Relaxed structures from a DFT study of C on Si's site at the perfect 60° dislocation in Si (Fd-3m)

They can include metastable forms and reference structures, such as a clean host or a free molecule. Learned potentials proposed many of the starting structures, and made any amorphous part.

The defect in the dipole's cell (CSi575, charge -2), relaxed in r2SCAN:
576
Lattice="18.2425 -18.9558 -1.0481 21.6862 18.9558 0.6063 0 0 15.3992" pbc="T T T"
Si 23.821 -0.397 -0.181
Si 25.955 0.451 -0.182
Si 17.621 -2.767 -0.064
Si 19.833 -16.203 0.009
Si 22.11 -15.391 0.021
Si 20.054 -6.718 0.049
Si 22.266 -5.917 0.047
Si 15.47 -3.606 0.004
Si 22.114 -3.553 -0.035
Si 24.323 -2.727 -0.019
Si 15.493 -15.444 0.066
Si 15.65 -13.092 0.135
Si 22.285 -13.026 0.07
Si 17.855 -12.254 0.088
Si 24.554 -12.259 0.11
Si 17.898 -9.894 0.106
Si 24.603 -9.865 0.107
Si 20.108 -9.081 0.08
Si 13.487 -6.852 0.145
Si 26.851 -6.638 0.119
Si 15.631 -5.963 0.085
Si 29.111 -3.294 0.132
Si 11.286 -3.176 0.142
Si 13.522 -9.178 0.175
Si 26.855 -9.065 0.165
Si 29.099 -5.75 0.183
Si 11.317 -9.923 0.341
Si 10.878 -0.927 0.327
Si 31.538 -2.632 0.351
Si 9.12 -6.137 0.482
Si 38.79 -0.437 0.512
Si 32.193 -0.314 0.467
Si 34.482 0.389 0.528
Si 6.902 -6.771 0.604
Si 9.128 -3.85 0.588
Si 34.957 2.722 0.729
Si 4.962 -2.736 0.755
Si 32.994 6.712 0.882
Si 5.412 -0.401 0.967
Si 7.689 0.318 1.035
Si 1.129 0.416 0.972
Si 30.511 3.785 0.993
Si 30.759 6.083 1.006
Si 8.396 2.625 1.131
Si 28.594 9.879 1.141
Si 28.982 1.258 1.157
C 28.69 3.165 1.293
Si 10.838 3.292 1.339
Si 10.843 5.746 1.294
Si 26.451 6.829 1.332
Si 13.087 9.059 1.312
Si 26.397 9.144 1.305
Si 24.287 13.067 1.348
Si 17.68 5.908 1.43
Si 24.311 5.934 1.393
Si 13.094 6.634 1.357
Si 19.892 6.705 1.428
Si 19.834 9.067 1.398
Si 15.34 9.856 1.371
Si 22.044 9.875 1.374
Si 15.384 12.249 1.369
Si 22.082 12.234 1.393
Si 17.653 13.011 1.41
Si 24.431 15.42 1.417
Si 15.627 2.723 1.492
Si 22.311 2.747 1.537
Si 17.838 3.543 1.511
Si 24.461 3.578 1.473
Si 17.819 15.376 1.461
Si 20.095 16.182 1.474
Si 13.97 -0.46 1.671
Si 20.537 -0.413 1.725
Si 16.111 0.385 1.66
Si 22.711 0.407 1.733
Si 27.232 -0.181 1.75
Si 18.768 -15.399 1.946
Si 18.756 -3.568 1.878
Si 25.581 -3.443 1.936
Si 14.37 -2.811 1.924
Si 20.941 -2.759 1.866
Si 16.534 -16.249 1.97
Si 18.946 -13.039 2.002
Si 21.181 -12.226 1.996
Si 21.234 -9.857 2.005
Si 16.799 -9.1 2.034
Si 23.472 -9.059 2.021
Si 16.738 -6.747 2.01
Si 23.44 -6.674 1.983
Si 18.922 -5.927 1.965
Si 25.678 -5.843 2.018
Si 12.354 -3.906 2.045
Si 27.834 -2.525 1.985
Si 14.589 -12.266 2.066
Si 14.615 -9.93 2.094
Si 27.978 -9.917 2.108
Si 30.23 -6.62 2.132
Si 12.431 -6.19 2.122
Si 32.514 -5.885 2.242
Si 10.238 -9.165 2.305
Si 32.636 -3.5 2.282
Si 34.975 -2.771 2.346
Si 31.112 0.772 2.262
Si 10.225 -6.863 2.365
Si 35.501 -0.445 2.437
Si 8.106 -2.945 2.549
Si 37.764 0.373 2.455
Si 5.852 -5.952 2.553
Si 5.915 -3.623 2.649
Si 33.947 3.624 2.647
Si 10.832 -0.896 2.775
Si 31.729 2.975 2.762
Si 34.067 5.946 2.777
Si 2.175 -0.398 2.898
Si 4.455 0.418 2.936
Si 8.552 -0.66 2.957
Si 4.955 2.75 2.994
Si 27.819 3.636 3.005
Si 29.723 6.849 2.977
Si 29.697 9.147 3.039
Si 7.297 3.475 3.059
Si 7.425 5.864 3.091
Si 27.595 5.976 3.178
Si 9.711 6.604 3.195
Si 11.963 9.904 3.218
Si 25.309 9.934 3.226
Si 12.147 2.624 3.32
Si 25.671 2.814 3.35
Si 14.286 5.874 3.303
Si 16.521 6.686 3.342
Si 23.199 6.726 3.313
Si 16.479 9.064 3.306
Si 23.136 9.081 3.292
Si 18.716 9.852 3.323
Si 18.761 12.218 3.333
Si 25.333 12.263 3.261
Si 20.997 13.024 3.329
Si 14.397 3.491 3.382
Si 21.185 3.557 3.443
Si 21.015 5.914 3.359
Si 21.168 15.382 3.389
Si 23.404 16.223 3.371
Si 12.682 0.303 3.498
Si 19.001 2.747 3.46
Si 17.22 -0.424 3.629
Si 19.384 0.4 3.621
Si 23.929 -0.381 3.677
Si 26.093 0.498 3.681
Si 15.485 -3.603 3.85
Si 22.119 -3.546 3.809
Si 17.633 -2.767 3.793
Si 24.337 -2.725 3.831
Si 19.834 -16.2 3.86
Si 15.462 -15.442 3.894
Si 22.108 -15.383 3.87
Si 22.284 -13.02 3.919
Si 17.851 -12.255 3.934
Si 20.107 -9.08 3.927
Si 20.056 -6.715 3.894
Si 15.64 -5.958 3.941
Si 22.27 -5.913 3.893
Si 11.208 -2.999 3.856
Si 15.64 -13.087 3.971
Si 24.552 -12.254 3.956
Si 17.895 -9.893 3.952
Si 24.602 -9.863 3.953
Si 26.854 -9.064 4.011
Si 13.51 -6.874 4.049
Si 26.848 -6.637 3.965
Si 29.094 -5.748 4.023
Si 29.096 -3.291 3.972
Si 13.548 -9.185 4.054
Si 11.341 -9.905 4.198
Si 31.506 -2.626 4.183
Si 32.037 -0.281 4.19
Si 9.128 -6.097 4.319
Si 34.392 0.404 4.314
Si 6.911 -6.75 4.446
Si 9.12 -3.796 4.412
Si 38.802 -0.443 4.366
Si 34.908 2.729 4.545
Si 4.987 -2.737 4.623
Si 33.026 6.742 4.741
Si 1.118 0.421 4.817
Si 30.823 3.792 4.79
Si 5.512 -0.413 4.859
Si 30.81 6.091 4.862
Si 7.858 0.297 4.974
Si 8.427 2.631 4.994
Si 28.599 9.896 4.987
Si 10.848 5.75 5.148
Si 26.463 6.795 5.09
Si 26.411 9.122 5.103
Si 28.719 2.961 5.16
Si 10.853 3.299 5.199
Si 24.315 5.939 5.227
Si 13.098 6.635 5.209
Si 13.088 9.059 5.163
Si 15.341 9.854 5.224
Si 22.046 9.874 5.225
Si 15.386 12.244 5.222
Si 22.084 12.235 5.246
Si 24.293 13.064 5.211
Si 15.616 2.724 5.341
Si 24.524 3.592 5.28
Si 17.678 5.904 5.282
Si 19.892 6.702 5.281
Si 19.835 9.066 5.25
Si 17.654 13.006 5.261
Si 17.821 15.368 5.311
Si 24.446 15.421 5.282
Si 20.093 16.178 5.323
Si 22.359 2.758 5.355
Si 17.834 3.537 5.364
Si 13.838 -0.503 5.495
Si 16.007 0.375 5.497
Si 22.722 0.413 5.545
Si 20.557 -0.409 5.554
Si 18.765 -3.568 5.73
Si 20.95 -2.756 5.714
Si 27.256 -0.317 5.67
Si 16.51 -16.243 5.806
Si 18.752 -15.403 5.79
Si 21.174 -12.234 5.846
Si 23.422 -6.698 5.833
Si 18.933 -5.927 5.816
Si 12.283 -3.738 5.81
Si 25.549 -3.501 5.79
Si 14.372 -2.813 5.762
Si 18.937 -13.044 5.851
Si 14.606 -12.284 5.924
Si 21.224 -9.867 5.854
Si 16.807 -9.098 5.886
Si 23.462 -9.077 5.87
Si 16.749 -6.743 5.861
Si 12.383 -6.064 5.939
Si 25.657 -5.883 5.87
Si 27.796 -2.634 5.852
Si 14.635 -9.956 5.956
Si 27.978 -9.911 5.957
Si 30.229 -6.608 5.978
Si 10.242 -9.146 6.147
Si 32.512 -5.869 6.084
Si 32.636 -3.477 6.117
Si 10.215 -6.842 6.206
Si 34.974 -2.761 6.186
Si 35.456 -0.427 6.239
Si 31.378 0.649 6.228
Si 37.74 0.378 6.281
Si 5.87 -5.951 6.409
Si 8.168 -2.947 6.422
Si 29.102 0.901 6.364
Si 5.959 -3.618 6.513
Si 34.009 3.611 6.537
Si 34.084 5.94 6.633
Si 2.153 -0.395 6.73
Si 4.413 0.431 6.747
Si 31.82 2.931 6.653
Si 4.951 2.756 6.837
Si 29.717 6.849 6.816
Si 8.751 -0.72 6.914
Si 7.294 3.491 6.9
Si 7.423 5.875 6.936
Si 29.702 9.15 6.878
Si 27.603 3.858 7.041
Si 27.519 6.143 7.039
Si 9.71 6.612 7.043
Si 23.147 9.078 7.139
Si 11.963 9.912 7.066
Si 25.339 9.885 7.066
Si 25.356 12.231 7.105
Si 12.152 2.594 7.18
Si 25.581 2.793 7.235
Si 14.398 3.481 7.238
Si 14.285 5.866 7.157
Si 21.029 5.91 7.207
Si 16.52 6.681 7.194
Si 23.215 6.725 7.161
Si 16.478 9.06 7.157
Si 18.715 9.848 7.175
Si 18.759 12.215 7.185
Si 20.994 13.02 7.18
Si 21.159 15.379 7.238
Si 23.39 16.224 7.216
Si 19.025 2.748 7.3
Si 21.22 3.552 7.279
Si 17.223 -0.418 7.444
Si 12.744 0.276 7.425
Si 23.831 -0.401 7.511
Si 19.402 0.399 7.451
Si 25.97 0.443 7.497
Si 17.627 -2.761 7.635
Si 19.82 -16.202 7.71
Si 22.102 -15.392 7.721
Si 20.052 -6.72 7.748
Si 22.264 -5.921 7.745
Si 15.476 -3.598 7.704
Si 22.111 -3.557 7.662
Si 24.32 -2.737 7.68
Si 15.496 -15.444 7.768
Si 15.649 -13.091 7.836
Si 22.281 -13.027 7.77
Si 17.854 -12.254 7.788
Si 24.551 -12.262 7.809
Si 17.897 -9.894 7.805
Si 24.599 -9.869 7.806
Si 20.107 -9.083 7.78
Si 13.499 -6.835 7.845
Si 26.847 -6.645 7.817
Si 15.641 -5.951 7.785
Si 29.101 -3.303 7.834
Si 11.286 -3.177 7.843
Si 13.545 -9.154 7.875
Si 26.853 -9.07 7.864
Si 29.097 -5.756 7.881
Si 11.345 -9.884 8.042
Si 31.537 -2.637 8.048
Si 10.878 -0.928 8.028
Si 32.236 -0.33 8.15
Si 9.12 -6.14 8.182
Si 38.783 -0.433 8.211
Si 34.51 0.388 8.216
Si 6.903 -6.78 8.304
Si 9.128 -3.853 8.288
Si 34.963 2.721 8.43
Si 4.962 -2.738 8.454
Si 30.803 3.842 8.609
Si 33.036 6.764 8.582
Si 5.41 -0.402 8.667
Si 7.687 0.317 8.735
Si 1.123 0.416 8.672
Si 30.819 6.128 8.703
Si 29.057 0.92 8.823
Si 8.395 2.624 8.831
Si 28.598 9.868 8.842
Si 28.643 3.165 9.005
Si 10.838 3.293 9.039
Si 10.843 5.747 8.993
Si 26.454 6.801 9.021
Si 13.086 9.061 9.01
Si 26.403 9.121 8.999
Si 24.295 13.048 9.047
Si 17.687 5.907 9.13
Si 24.308 5.932 9.09
Si 13.094 6.635 9.056
Si 19.902 6.701 9.128
Si 19.841 9.064 9.098
Si 15.34 9.859 9.07
Si 22.052 9.87 9.073
Si 22.085 12.229 9.092
Si 15.383 12.253 9.067
Si 17.652 13.015 9.109
Si 24.434 15.408 9.116
Si 15.641 2.725 9.193
Si 22.332 2.747 9.234
Si 17.859 3.543 9.212
Si 24.483 3.582 9.163
Si 17.817 15.38 9.16
Si 20.093 16.184 9.174
Si 13.972 -0.458 9.371
Si 20.547 -0.412 9.424
Si 27.198 -0.287 9.444
Si 16.114 0.386 9.361
Si 22.726 0.405 9.43
Si 18.758 -3.567 9.577
Si 25.551 -3.493 9.638
Si 14.372 -2.809 9.624
Si 20.943 -2.76 9.565
Si 16.519 -16.248 9.683
Si 18.757 -15.401 9.652
Si 18.94 -13.042 9.704
Si 21.175 -12.232 9.697
Si 21.226 -9.866 9.705
Si 16.8 -9.102 9.736
Si 23.463 -9.074 9.721
Si 16.739 -6.747 9.711
Si 23.425 -6.694 9.683
Si 18.923 -5.928 9.665
Si 25.659 -5.878 9.719
Si 12.356 -3.905 9.746
Si 27.792 -2.603 9.694
Si 14.586 -12.272 9.77
Si 14.616 -9.933 9.796
Si 27.977 -9.919 9.808
Si 30.228 -6.621 9.832
Si 12.432 -6.189 9.822
Si 32.513 -5.885 9.942
Si 10.24 -9.164 10.006
Si 32.634 -3.5 9.982
Si 34.973 -2.769 10.047
Si 31.167 0.708 9.967
Si 10.225 -6.862 10.067
Si 35.497 -0.442 10.144
Si 8.106 -2.947 10.249
Si 37.759 0.373 10.16
Si 5.852 -5.956 10.252
Si 5.915 -3.626 10.347
Si 33.963 3.601 10.375
Si 10.832 -0.896 10.475
Si 31.755 2.929 10.477
Si 34.064 5.934 10.478
Si 2.171 -0.399 10.596
Si 4.452 0.418 10.635
Si 8.551 -0.662 10.656
Si 4.952 2.75 10.692
Si 29.728 6.826 10.682
Si 29.7 9.13 10.739
Si 7.294 3.474 10.757
Si 7.424 5.863 10.79
Si 27.56 6.049 10.94
Si 9.71 6.604 10.894
Si 11.962 9.903 10.917
Si 25.324 9.904 10.937
Si 12.15 2.625 11.018
Si 14.288 5.875 11.002
Si 16.524 6.686 11.04
Si 23.207 6.723 11.018
Si 16.48 9.066 11.004
Si 23.142 9.076 10.994
Si 18.718 9.852 11.02
Si 18.762 12.219 11.031
Si 25.34 12.241 10.963
Si 20.998 13.023 11.027
Si 25.579 2.799 11.114
Si 14.401 3.492 11.079
Si 27.659 3.733 11.075
Si 21.023 5.91 11.063
Si 21.167 15.383 11.087
Si 23.405 16.22 11.067
Si 12.682 0.303 11.197
Si 19.025 2.748 11.166
Si 21.218 3.554 11.156
Si 17.225 -0.423 11.328
Si 19.391 0.399 11.32
Si 23.941 -0.387 11.378
Si 26.11 0.491 11.382
Si 22.115 -3.55 11.512
Si 17.634 -2.767 11.493
Si 24.331 -2.735 11.533
Si 19.834 -16.201 11.56
Si 15.45 -15.445 11.619
Si 22.107 -15.384 11.57
Si 22.283 -13.022 11.619
Si 17.847 -12.258 11.638
Si 20.105 -9.083 11.629
Si 20.053 -6.718 11.595
Si 15.64 -5.959 11.641
Si 22.267 -5.917 11.594
Si 15.486 -3.603 11.55
Si 11.208 -2.998 11.556
Si 15.636 -13.091 11.677
Si 24.551 -12.257 11.656
Si 17.893 -9.896 11.655
Si 24.6 -9.867 11.654
Si 26.853 -9.069 11.713
Si 13.51 -6.875 11.749
Si 26.844 -6.646 11.667
Si 29.09 -5.759 11.728
Si 29.085 -3.308 11.677
Si 13.547 -9.188 11.755
Si 11.34 -9.91 11.898
Si 31.502 -2.642 11.889
Si 32.044 -0.304 11.92
Si 9.128 -6.097 12.02
Si 34.389 0.399 12.033
Si 6.91 -6.751 12.145
Si 9.12 -3.796 12.112
Si 38.797 -0.443 12.071
Si 4.986 -2.737 12.32
Si 34.891 2.725 12.29
Si 33.022 6.736 12.441
Si 1.115 0.421 12.518
Si 30.812 3.776 12.496
Si 5.511 -0.412 12.557
Si 30.808 6.076 12.571
Si 7.858 0.297 12.672
Si 8.427 2.631 12.691
Si 28.599 9.895 12.685
Si 10.848 5.75 12.847
Si 26.411 9.124 12.847
Si 10.853 3.3 12.896
Si 24.314 5.941 12.943
Si 13.098 6.635 12.907
Si 26.463 6.797 12.872
Si 13.088 9.059 12.862
Si 19.835 9.065 12.948
Si 15.341 9.855 12.922
Si 22.047 9.874 12.924
Si 15.386 12.245 12.921
Si 22.084 12.234 12.944
Si 24.294 13.062 12.905
Si 15.616 2.723 13.038
Si 17.679 5.904 12.981
Si 19.893 6.701 12.98
Si 17.654 13.007 12.96
Si 17.821 15.369 13.011
Si 24.446 15.419 12.978
Si 20.093 16.178 13.022
Si 22.364 2.758 13.103
Si 28.717 3.029 13.078
Si 17.835 3.537 13.06
Si 24.527 3.597 13.056
Si 13.838 -0.504 13.194
Si 16.007 0.374 13.194
Si 22.727 0.41 13.247
Si 20.559 -0.41 13.254
Si 18.763 -3.571 13.431
Si 20.948 -2.758 13.417
Si 27.249 -0.302 13.395
Si 16.519 -16.246 13.514
Si 18.759 -15.404 13.493
Si 21.176 -12.234 13.547
Si 23.424 -6.696 13.534
Si 18.931 -5.93 13.517
Si 12.282 -3.739 13.51
Si 25.551 -3.496 13.492
Si 14.371 -2.814 13.461
Si 18.939 -13.045 13.552
Si 14.594 -12.292 13.628
Si 21.226 -9.867 13.555
Si 16.801 -9.103 13.588
Si 23.463 -9.076 13.571
Si 16.746 -6.747 13.562
Si 12.382 -6.066 13.639
Si 25.658 -5.88 13.572
Si 27.798 -2.623 13.554
Si 14.627 -9.964 13.658
Si 27.978 -9.912 13.658
Si 30.229 -6.611 13.681
Si 10.24 -9.148 13.846
Si 32.513 -5.873 13.788
Si 32.636 -3.482 13.823
Si 10.215 -6.843 13.907
Si 34.974 -2.764 13.889
Si 31.344 0.656 13.94
Si 35.448 -0.429 13.956
Si 37.737 0.376 13.991
Si 5.868 -5.948 14.106
Si 8.167 -2.945 14.122
Si 29.075 0.934 14.122
Si 5.958 -3.615 14.211
Si 33.936 3.603 14.272
Si 34.069 5.928 14.336
Si 2.155 -0.394 14.427
Si 4.415 0.431 14.446
Si 31.719 2.939 14.426
Si 4.955 2.756 14.535
Si 29.71 6.861 14.517
Si 8.751 -0.718 14.613
Si 7.297 3.491 14.599
Si 7.424 5.875 14.636
Si 29.699 9.159 14.577
Si 9.71 6.612 14.743
Si 27.547 6.088 14.814
Si 23.142 9.082 14.843
Si 11.963 9.91 14.767
Si 25.326 9.91 14.781
Si 25.35 12.25 14.811
Si 12.15 2.594 14.877
Si 14.394 3.481 14.933
Si 14.283 5.866 14.855
Si 21.023 5.912 14.911
Si 16.518 6.681 14.892
Si 23.208 6.729 14.87
Si 16.477 9.06 14.855
Si 18.713 9.849 14.872
Si 18.759 12.215 14.883
Si 20.993 13.021 14.878
Si 21.159 15.379 14.936
Si 23.389 16.226 14.912
Si 19.005 2.744 15.005
Si 25.652 2.809 15.004
Si 21.192 3.552 14.994
Si 17.219 -0.423 15.142
Si 12.744 0.277 15.123
Si 19.397 0.396 15.149
Si 27.748 3.793 15.107
